Relaxed structures from a DFT study of interstitial Cu at the threading edge (a-type) dislocation in GaN (P63mc)

They can include metastable forms and reference structures, such as a clean host or a free molecule. Learned potentials proposed many of the starting structures, and made any amorphous part.

The defect in the perfect supercell (CuGa336N336, charge +1), relaxed in r2SCAN:
673
Lattice="17.5099 -19.2996 0 20.6935 19.2996 0 0 0 10.3674" pbc="T T T"
Ga 15.879 -14.653 0.011
Ga 19.141 -14.654 0.012
Ga 22.304 -14.698 0.008
Ga 11.135 -11.942 0.002
Ga 14.308 -11.919 0.013
Ga 17.511 -11.918 0.023
Ga 20.713 -11.919 0.014
Ga 23.886 -11.94 0.003
Ga 12.727 -9.177 0.003
Ga 15.916 -9.173 0.007
Ga 19.106 -9.173 0.007
Ga 22.294 -9.175 0.003
Ga 14.325 -6.423 0
Ga 17.511 -6.422 0.002
Ga 20.697 -6.423 0
Ga 33.41 4.601 0.008
Cu 17.505 -16.54 0.828
N 7.959 -6.434 1.947
N 27.062 -6.432 1.948
N 30.244 -6.435 1.945
N 6.368 -3.678 1.945
N 9.551 -3.674 1.947
N 12.734 -3.672 1.949
N 22.287 -3.672 1.949
N 25.471 -3.674 1.948
N 28.653 -3.676 1.946
N 31.835 -3.679 1.944
N 1.597 -0.911 1.946
N 4.78 -0.921 1.941
N 7.961 -0.918 1.947
N 11.144 -0.917 1.948
N 14.327 -0.917 1.948
N 17.511 -0.917 1.948
N 20.694 -0.917 1.948
N 23.878 -0.917 1.947
N 27.061 -0.918 1.947
N 30.243 -0.92 1.946
N 33.424 -0.922 1.941
N 36.607 -0.911 1.946
N 6.372 1.842 1.949
N 9.553 1.84 1.948
N 12.736 1.839 1.947
N 15.919 1.839 1.947
N 19.102 1.839 1.946
N 22.285 1.838 1.946
N 25.468 1.838 1.947
N 28.651 1.839 1.948
N 31.832 1.841 1.948
N 11.144 4.596 1.948
N 14.327 4.595 1.946
N 17.51 4.594 1.946
N 20.694 4.594 1.945
N 23.877 4.594 1.946
N 27.06 4.595 1.948
N 15.918 7.349 1.945
N 19.102 7.349 1.944
N 22.286 7.349 1.945
N 25.469 7.35 1.946
N 9.553 7.354 1.95
N 12.735 7.351 1.947
N 28.652 7.352 1.949
N 11.144 10.109 1.947
N 14.326 10.105 1.945
N 17.51 10.104 1.944
N 20.694 10.104 1.943
N 23.877 10.105 1.944
N 27.061 10.106 1.947
N 15.917 12.859 1.943
N 19.102 12.859 1.942
N 22.286 12.859 1.942
N 25.47 12.86 1.944
N 17.508 15.612 1.942
N 20.694 15.617 1.937
N 23.879 15.613 1.942
N 15.928 -14.673 2.002
N 19.092 -14.673 2.003
N 22.286 -14.699 1.959
N 11.141 -11.944 1.955
N 14.316 -11.928 1.964
N 17.511 -11.926 1.974
N 20.705 -11.928 1.964
N 23.88 -11.943 1.955
N 9.55 -9.189 1.95
N 12.729 -9.18 1.955
N 15.916 -9.179 1.96
N 19.105 -9.179 1.96
N 22.292 -9.18 1.955
N 25.472 -9.187 1.951
N 11.14 -6.428 1.95
N 14.325 -6.427 1.953
N 17.511 -6.426 1.954
N 20.696 -6.426 1.953
N 23.881 -6.428 1.95
N 15.918 -3.672 1.95
N 19.103 -3.672 1.95
N 3.174 1.837 1.956
N 35.029 1.836 1.956
N 7.961 4.598 1.952
N 30.244 4.596 1.951
N 33.428 4.6 1.958
N 17.51 -17.427 2.391
Ga 14.322 -15.616 2.594
Ga 20.698 -15.615 2.595
Ga 12.727 -12.858 2.599
Ga 22.294 -12.856 2.599
Ga 15.907 -12.819 2.611
Ga 19.115 -12.819 2.612
Ga 11.139 -10.103 2.592
Ga 14.32 -10.086 2.599
Ga 17.511 -10.082 2.604
Ga 20.702 -10.086 2.6
Ga 23.882 -10.102 2.593
Ga 27.063 -10.107 2.588
Ga 9.551 -7.35 2.588
Ga 28.652 -7.353 2.586
Ga 12.732 -7.341 2.592
Ga 15.918 -7.337 2.595
Ga 19.104 -7.337 2.595
Ga 22.29 -7.34 2.592
Ga 25.471 -7.348 2.589
Ga 4.782 -4.605 2.582
Ga 7.963 -4.597 2.585
Ga 11.144 -4.59 2.588
Ga 14.327 -4.587 2.59
Ga 17.511 -4.586 2.591
Ga 20.695 -4.587 2.59
Ga 23.879 -4.589 2.588
Ga 27.06 -4.594 2.586
Ga 30.241 -4.599 2.584
Ga 3.197 -1.852 2.573
Ga 35.007 -1.853 2.573
Ga 6.375 -1.842 2.584
Ga 9.555 -1.837 2.586
Ga 12.737 -1.834 2.587
Ga 15.92 -1.833 2.588
Ga 19.103 -1.833 2.588
Ga 22.286 -1.834 2.587
Ga 25.468 -1.836 2.586
Ga 28.648 -1.84 2.585
Ga 31.829 -1.844 2.583
Ga 4.788 0.915 2.576
Ga 7.967 0.919 2.586
Ga 11.148 0.92 2.586
Ga 14.329 0.921 2.586
Ga 17.511 0.921 2.586
Ga 20.694 0.921 2.586
Ga 23.876 0.92 2.586
Ga 27.057 0.919 2.586
Ga 30.236 0.917 2.586
Ga 33.415 0.914 2.576
Ga 6.375 3.679 2.592
Ga 9.556 3.677 2.588
Ga 12.737 3.677 2.586
Ga 15.919 3.676 2.585
Ga 19.102 3.676 2.585
Ga 22.285 3.675 2.585
Ga 25.467 3.675 2.586
Ga 28.648 3.676 2.587
Ga 31.829 3.677 2.592
Ga 7.965 6.437 2.591
Ga 11.145 6.434 2.587
Ga 14.327 6.432 2.585
Ga 17.51 6.43 2.584
Ga 20.693 6.43 2.584
Ga 23.876 6.431 2.584
Ga 27.059 6.432 2.587
Ga 30.24 6.435 2.59
Ga 12.734 9.188 2.585
Ga 15.918 9.186 2.583
Ga 19.101 9.184 2.583
Ga 22.285 9.184 2.583
Ga 25.469 9.186 2.585
Ga 28.652 9.19 2.588
Ga 14.323 11.941 2.583
Ga 17.508 11.939 2.582
Ga 20.693 11.938 2.581
Ga 23.879 11.94 2.582
Ga 27.063 11.943 2.585
Ga 15.911 14.693 2.582
Ga 19.1 14.693 2.579
Ga 22.287 14.693 2.579
Ga 20.694 17.452 2.566
Ga 1.614 0.905 2.651
Ga 36.589 0.904 2.652
Ga 17.511 -15.485 2.865
N 14.32 -15.612 4.547
N 20.7 -15.612 4.548
N 11.143 -10.105 4.545
N 23.879 -10.104 4.546
N 27.061 -10.108 4.541
N 9.553 -7.351 4.541
N 28.651 -7.353 4.539
N 12.734 -7.345 4.545
N 15.919 -7.343 4.548
N 19.103 -7.343 4.548
N 22.287 -7.344 4.545
N 25.469 -7.35 4.542
N 4.784 -4.606 4.534
N 7.963 -4.597 4.538
N 11.144 -4.592 4.541
N 14.327 -4.59 4.543
N 17.511 -4.589 4.543
N 20.694 -4.589 4.543
N 23.878 -4.591 4.541
N 27.059 -4.595 4.539
N 30.241 -4.598 4.537
N 3.201 -1.857 4.523
N 35.003 -1.858 4.523
N 6.373 -1.841 4.538
N 9.554 -1.838 4.539
N 12.736 -1.836 4.54
N 15.919 -1.834 4.541
N 19.102 -1.834 4.54
N 22.285 -1.835 4.54
N 25.468 -1.837 4.539
N 28.65 -1.839 4.538
N 31.831 -1.842 4.537
N 4.794 0.914 4.529
N 7.968 0.918 4.539
N 11.147 0.92 4.539
N 14.328 0.921 4.539
N 17.511 0.921 4.539
N 20.694 0.92 4.539
N 23.876 0.92 4.538
N 27.058 0.919 4.538
N 30.236 0.917 4.538
N 33.41 0.914 4.528
N 6.372 3.678 4.545
N 9.553 3.677 4.541
N 12.736 3.676 4.539
N 15.919 3.676 4.538
N 19.102 3.676 4.538
N 22.285 3.676 4.538
N 25.468 3.676 4.538
N 28.651 3.676 4.54
N 31.832 3.677 4.545
N 7.96 6.436 4.544
N 11.143 6.433 4.54
N 14.326 6.432 4.538
N 17.51 6.431 4.537
N 20.694 6.431 4.537
N 23.878 6.431 4.537
N 27.061 6.432 4.539
N 30.244 6.434 4.543
N 12.733 9.188 4.538
N 15.917 9.187 4.536
N 19.101 9.186 4.535
N 22.286 9.186 4.536
N 25.471 9.187 4.537
N 28.654 9.189 4.54
N 14.322 11.941 4.536
N 17.508 11.941 4.534
N 20.694 11.941 4.534
N 23.88 11.941 4.535
N 27.065 11.942 4.537
N 15.91 14.693 4.533
N 19.099 14.694 4.532
N 22.289 14.694 4.533
N 20.694 17.442 4.516
N 12.733 -12.86 4.552
N 22.288 -12.859 4.553
N 15.914 -12.843 4.565
N 19.107 -12.843 4.565
N 14.324 -10.095 4.552
N 17.511 -10.097 4.558
N 20.697 -10.094 4.552
N 1.623 0.897 4.63
N 36.581 0.897 4.631
N 17.51 -15.579 4.758
Ga 17.51 -17.488 5.175
Ga 15.861 -14.656 5.234
Ga 19.159 -14.656 5.234
Ga 22.304 -14.694 5.188
Ga 11.135 -11.94 5.186
Ga 14.313 -11.923 5.195
Ga 17.511 -11.925 5.204
Ga 20.708 -11.922 5.195
Ga 23.886 -11.939 5.186
Ga 9.548 -9.187 5.181
Ga 12.728 -9.177 5.186
Ga 15.916 -9.174 5.191
Ga 19.105 -9.174 5.191
Ga 22.294 -9.176 5.186
Ga 25.474 -9.185 5.182
Ga 7.96 -6.435 5.178
Ga 11.141 -6.427 5.181
Ga 14.325 -6.424 5.184
Ga 17.511 -6.422 5.185
Ga 20.697 -6.423 5.184
Ga 23.881 -6.426 5.181
Ga 27.062 -6.432 5.178
Ga 30.242 -6.437 5.176
Ga 6.373 -3.682 5.175
Ga 9.553 -3.675 5.178
Ga 12.736 -3.671 5.18
Ga 15.919 -3.67 5.181
Ga 19.103 -3.669 5.181
Ga 22.287 -3.671 5.18
Ga 25.469 -3.673 5.178
Ga 28.65 -3.678 5.176
Ga 31.831 -3.684 5.174
Ga 1.604 -0.976 5.154
Ga 36.6 -0.977 5.154
Ga 4.785 -0.926 5.172
Ga 7.966 -0.92 5.177
Ga 11.147 -0.917 5.178
Ga 14.329 -0.916 5.179
Ga 17.511 -0.915 5.179
Ga 20.694 -0.916 5.179
Ga 23.876 -0.917 5.178
Ga 27.057 -0.919 5.177
Ga 30.237 -0.922 5.176
Ga 33.419 -0.927 5.172
Ga 6.385 1.838 5.177
Ga 9.56 1.839 5.178
Ga 12.739 1.839 5.178
Ga 15.92 1.839 5.178
Ga 19.102 1.839 5.177
Ga 22.284 1.839 5.177
Ga 25.465 1.838 5.177
Ga 28.644 1.838 5.178
Ga 31.818 1.836 5.177
Ga 3.231 1.851 5.166
Ga 34.973 1.85 5.166
Ga 7.969 4.599 5.182
Ga 11.148 4.596 5.179
Ga 14.329 4.595 5.177
Ga 17.511 4.594 5.176
Ga 20.693 4.593 5.176
Ga 23.875 4.594 5.177
Ga 27.056 4.595 5.178
Ga 30.235 4.597 5.181
Ga 33.41 4.605 5.188
Ga 15.919 7.348 5.176
Ga 19.102 7.348 5.175
Ga 22.285 7.348 5.176
Ga 25.468 7.349 5.177
Ga 9.556 7.355 5.181
Ga 12.736 7.351 5.178
Ga 28.649 7.352 5.18
Ga 11.144 10.109 5.178
Ga 14.325 10.103 5.176
Ga 17.509 10.101 5.174
Ga 20.693 10.101 5.174
Ga 23.878 10.102 5.175
Ga 27.061 10.105 5.177
Ga 15.913 12.854 5.173
Ga 19.1 12.852 5.172
Ga 22.287 12.852 5.172
Ga 25.473 12.855 5.174
Ga 17.5 15.601 5.169
Ga 20.694 15.6 5.168
Ga 23.887 15.602 5.169
N 22.296 -14.696 7.144
N 11.139 -11.943 7.139
N 14.318 -11.932 7.148
N 20.703 -11.931 7.149
N 23.882 -11.941 7.139
N 9.549 -9.189 7.134
N 12.73 -9.182 7.139
N 15.917 -9.182 7.144
N 19.104 -9.182 7.144
N 22.291 -9.181 7.139
N 25.472 -9.187 7.135
N 7.96 -6.435 7.131
N 11.141 -6.429 7.134
N 14.326 -6.428 7.137
N 17.511 -6.427 7.138
N 20.696 -6.427 7.137
N 23.88 -6.428 7.134
N 27.062 -6.432 7.131
N 30.243 -6.436 7.129
N 6.37 -3.68 7.128
N 9.552 -3.675 7.131
N 12.735 -3.673 7.133
N 15.919 -3.672 7.134
N 19.103 -3.672 7.134
N 22.287 -3.673 7.133
N 25.47 -3.674 7.131
N 28.651 -3.677 7.13
N 31.833 -3.682 7.127
N 1.606 -1 7.095
N 36.597 -1.001 7.095
N 4.778 -0.922 7.13
N 7.963 -0.919 7.13
N 11.145 -0.918 7.131
N 14.327 -0.917 7.132
N 17.511 -0.917 7.132
N 20.694 -0.917 7.131
N 23.877 -0.918 7.131
N 27.06 -0.918 7.13
N 30.241 -0.92 7.129
N 33.426 -0.923 7.129
N 6.388 1.842 7.132
N 9.559 1.84 7.131
N 12.738 1.839 7.131
N 15.92 1.839 7.13
N 19.102 1.838 7.13
N 22.285 1.838 7.13
N 25.466 1.838 7.13
N 28.645 1.839 7.131
N 31.816 1.84 7.131
N 3.252 1.864 7.109
N 34.952 1.864 7.109
N 7.966 4.599 7.135
N 11.146 4.596 7.132
N 14.328 4.594 7.13
N 17.511 4.594 7.129
N 20.694 4.593 7.129
N 23.876 4.594 7.13
N 27.058 4.595 7.131
N 30.239 4.598 7.134
N 33.418 4.603 7.143
N 15.918 7.348 7.129
N 19.102 7.348 7.128
N 22.285 7.348 7.128
N 25.469 7.349 7.13
N 9.554 7.354 7.133
N 12.735 7.35 7.13
N 28.651 7.352 7.133
N 11.143 10.109 7.131
N 14.325 10.103 7.128
N 17.509 10.101 7.127
N 20.694 10.101 7.127
N 23.878 10.102 7.128
N 27.062 10.104 7.13
N 15.914 12.852 7.126
N 19.101 12.852 7.125
N 22.287 12.852 7.125
N 25.473 12.854 7.127
N 17.5 15.595 7.122
N 20.694 15.601 7.123
N 23.887 15.596 7.122
N 15.88 -14.673 7.168
N 19.141 -14.673 7.169
N 17.511 -11.939 7.158
N 17.51 -17.502 7.275
Ga 1.757 0.818 7.617
Ga 36.447 0.818 7.617
Ga 17.51 -15.536 7.675
Ga 14.299 -15.614 7.796
Ga 20.722 -15.614 7.797
Ga 12.724 -12.856 7.782
Ga 22.297 -12.854 7.782
Ga 15.905 -12.826 7.801
Ga 19.116 -12.825 7.802
Ga 11.139 -10.103 7.776
Ga 14.32 -10.089 7.782
Ga 17.511 -10.089 7.786
Ga 20.702 -10.088 7.783
Ga 23.883 -10.101 7.777
Ga 27.063 -10.107 7.772
Ga 9.552 -7.35 7.772
Ga 28.651 -7.354 7.769
Ga 12.733 -7.342 7.776
Ga 15.918 -7.339 7.778
Ga 19.104 -7.339 7.779
Ga 22.29 -7.341 7.776
Ga 25.471 -7.348 7.772
Ga 4.788 -4.615 7.766
Ga 7.965 -4.598 7.769
Ga 11.145 -4.591 7.772
Ga 14.327 -4.588 7.774
Ga 17.511 -4.587 7.774
Ga 20.695 -4.587 7.774
Ga 23.878 -4.59 7.772
Ga 27.059 -4.595 7.77
Ga 30.239 -4.6 7.768
Ga 3.212 -1.884 7.771
Ga 34.992 -1.885 7.77
Ga 6.379 -1.846 7.767
Ga 9.557 -1.838 7.77
Ga 12.738 -1.835 7.771
Ga 15.92 -1.834 7.771
Ga 19.103 -1.833 7.771
Ga 22.285 -1.834 7.771
Ga 25.467 -1.837 7.77
Ga 28.647 -1.841 7.769
Ga 31.825 -1.847 7.766
Ga 4.822 0.912 7.779
Ga 7.978 0.918 7.771
Ga 11.151 0.92 7.771
Ga 14.33 0.921 7.77
Ga 17.511 0.921 7.77
Ga 20.693 0.921 7.769
Ga 23.874 0.92 7.769
Ga 27.053 0.918 7.77
Ga 30.226 0.916 7.771
Ga 33.383 0.911 7.779
Ga 6.383 3.68 7.775
Ga 9.559 3.678 7.772
Ga 12.738 3.676 7.77
Ga 15.92 3.676 7.769
Ga 19.102 3.675 7.768
Ga 22.284 3.675 7.769
Ga 25.466 3.675 7.769
Ga 28.645 3.676 7.771
Ga 31.821 3.678 7.774
Ga 7.966 6.438 7.775
Ga 11.146 6.433 7.771
Ga 14.327 6.431 7.769
Ga 17.51 6.43 7.768
Ga 20.693 6.429 7.767
Ga 23.876 6.43 7.768
Ga 27.058 6.432 7.77
Ga 30.239 6.436 7.774
Ga 12.734 9.187 7.769
Ga 15.917 9.184 7.767
Ga 19.101 9.183 7.766
Ga 22.285 9.183 7.767
Ga 25.47 9.185 7.768
Ga 28.652 9.189 7.771
Ga 14.321 11.938 7.767
Ga 17.506 11.935 7.765
Ga 20.693 11.934 7.765
Ga 23.88 11.936 7.766
Ga 27.065 11.939 7.769
Ga 15.905 14.683 7.766
Ga 19.097 14.683 7.762
Ga 22.29 14.683 7.762
Ga 20.694 17.425 7.765
Ga 17.511 -17.712 9.395
N 17.51 -15.532 9.637
N 1.705 0.817 9.585
N 36.5 0.816 9.585
N 14.325 -15.623 9.748
N 20.695 -15.623 9.749
N 12.735 -12.863 9.736
N 22.287 -12.862 9.736
N 11.143 -10.107 9.729
N 14.323 -10.093 9.735
N 17.511 -10.094 9.739
N 20.698 -10.093 9.735
N 23.878 -10.105 9.73
N 27.061 -10.109 9.725
N 9.553 -7.352 9.725
N 28.651 -7.353 9.722
N 12.734 -7.344 9.728
N 15.918 -7.342 9.731
N 19.103 -7.342 9.731
N 22.288 -7.343 9.728
N 25.469 -7.35 9.725
N 4.785 -4.609 9.719
N 7.963 -4.597 9.722
N 11.144 -4.592 9.724
N 14.327 -4.589 9.726
N 17.511 -4.589 9.727
N 20.695 -4.589 9.726
N 23.878 -4.591 9.725
N 27.06 -4.595 9.723
N 30.241 -4.598 9.72
N 3.201 -1.868 9.722
N 35.003 -1.868 9.721
N 6.374 -1.842 9.719
N 9.554 -1.837 9.723
N 12.736 -1.835 9.724
N 15.919 -1.834 9.724
N 19.102 -1.834 9.724
N 22.286 -1.835 9.723
N 25.468 -1.836 9.723
N 28.65 -1.839 9.722
N 31.83 -1.843 9.718
N 4.782 0.92 9.73
N 7.964 0.919 9.724
N 11.146 0.92 9.723
N 14.328 0.921 9.723
N 17.511 0.921 9.723
N 20.694 0.921 9.722
N 23.876 0.92 9.722
N 27.059 0.919 9.723
N 30.24 0.917 9.723
N 33.422 0.919 9.729
N 6.371 3.677 9.728
N 9.553 3.677 9.725
N 12.735 3.676 9.723
N 15.918 3.676 9.722
N 19.102 3.676 9.721
N 22.285 3.676 9.721
N 25.469 3.676 9.722
N 28.651 3.676 9.724
N 31.833 3.676 9.727
N 7.96 6.435 9.728
N 11.143 6.433 9.724
N 14.326 6.432 9.722
N 17.51 6.431 9.72
N 20.694 6.431 9.72
N 23.878 6.431 9.721
N 27.061 6.432 9.723
N 30.245 6.433 9.727
N 12.733 9.187 9.722
N 15.917 9.186 9.72
N 19.101 9.186 9.719
N 22.286 9.186 9.72
N 25.471 9.187 9.721
N 28.655 9.188 9.724
N 14.322 11.94 9.72
N 17.508 11.94 9.719
N 20.694 11.94 9.718
N 23.88 11.941 9.719
N 27.066 11.941 9.721
N 15.909 14.69 9.718
N 19.099 14.693 9.715
N 22.288 14.693 9.715
N 20.694 17.452 9.72
N 15.912 -12.834 9.753
N 19.11 -12.834 9.754
Ga 9.548 -9.188 10.365
Ga 25.473 -9.186 10.365
Ga 7.96 -6.435 10.362
Ga 11.141 -6.427 10.365
Ga 23.881 -6.426 10.365
Ga 27.062 -6.432 10.362
Ga 30.242 -6.437 10.36
Ga 6.373 -3.682 10.359
Ga 9.553 -3.675 10.362
Ga 12.736 -3.671 10.364
Ga 15.919 -3.669 10.365
Ga 19.103 -3.669 10.365
Ga 22.287 -3.671 10.364
Ga 25.469 -3.673 10.362
Ga 28.65 -3.678 10.36
Ga 31.831 -3.684 10.358
Ga 1.611 -0.963 10.36
Ga 36.593 -0.963 10.36
Ga 4.786 -0.928 10.357
Ga 7.966 -0.92 10.361
Ga 11.147 -0.917 10.362
Ga 14.328 -0.916 10.363
Ga 17.511 -0.915 10.363
Ga 20.694 -0.916 10.362
Ga 23.876 -0.917 10.362
Ga 27.058 -0.919 10.361
Ga 30.238 -0.922 10.36
Ga 33.417 -0.929 10.357
Ga 3.184 1.831 10.366
Ga 6.38 1.839 10.366
Ga 9.558 1.839 10.363
Ga 12.738 1.839 10.362
Ga 15.92 1.839 10.361
Ga 19.102 1.839 10.361
Ga 22.285 1.839 10.361
Ga 25.466 1.838 10.361
Ga 28.646 1.838 10.362
Ga 31.824 1.838 10.365
Ga 35.02 1.83 10.366
Ga 7.968 4.599 10.366
Ga 11.147 4.596 10.363
Ga 14.329 4.595 10.361
Ga 17.511 4.594 10.36
Ga 20.693 4.593 10.36
Ga 23.876 4.594 10.36
Ga 27.057 4.595 10.362
Ga 30.236 4.597 10.365
Ga 15.919 7.348 10.36
Ga 19.102 7.347 10.359
Ga 22.285 7.347 10.359
Ga 25.468 7.349 10.361
Ga 9.556 7.355 10.364
Ga 12.736 7.35 10.361
Ga 28.649 7.352 10.364
Ga 11.144 10.109 10.362
Ga 14.325 10.103 10.36
Ga 17.509 10.101 10.358
Ga 20.693 10.1 10.358
Ga 23.877 10.101 10.359
Ga 27.061 10.104 10.361
Ga 15.913 12.852 10.358
Ga 19.101 12.852 10.356
Ga 22.286 12.852 10.357
Ga 25.474 12.853 10.359
Ga 17.5 15.595 10.358
Ga 20.694 15.6 10.353
Ga 23.887 15.595 10.358
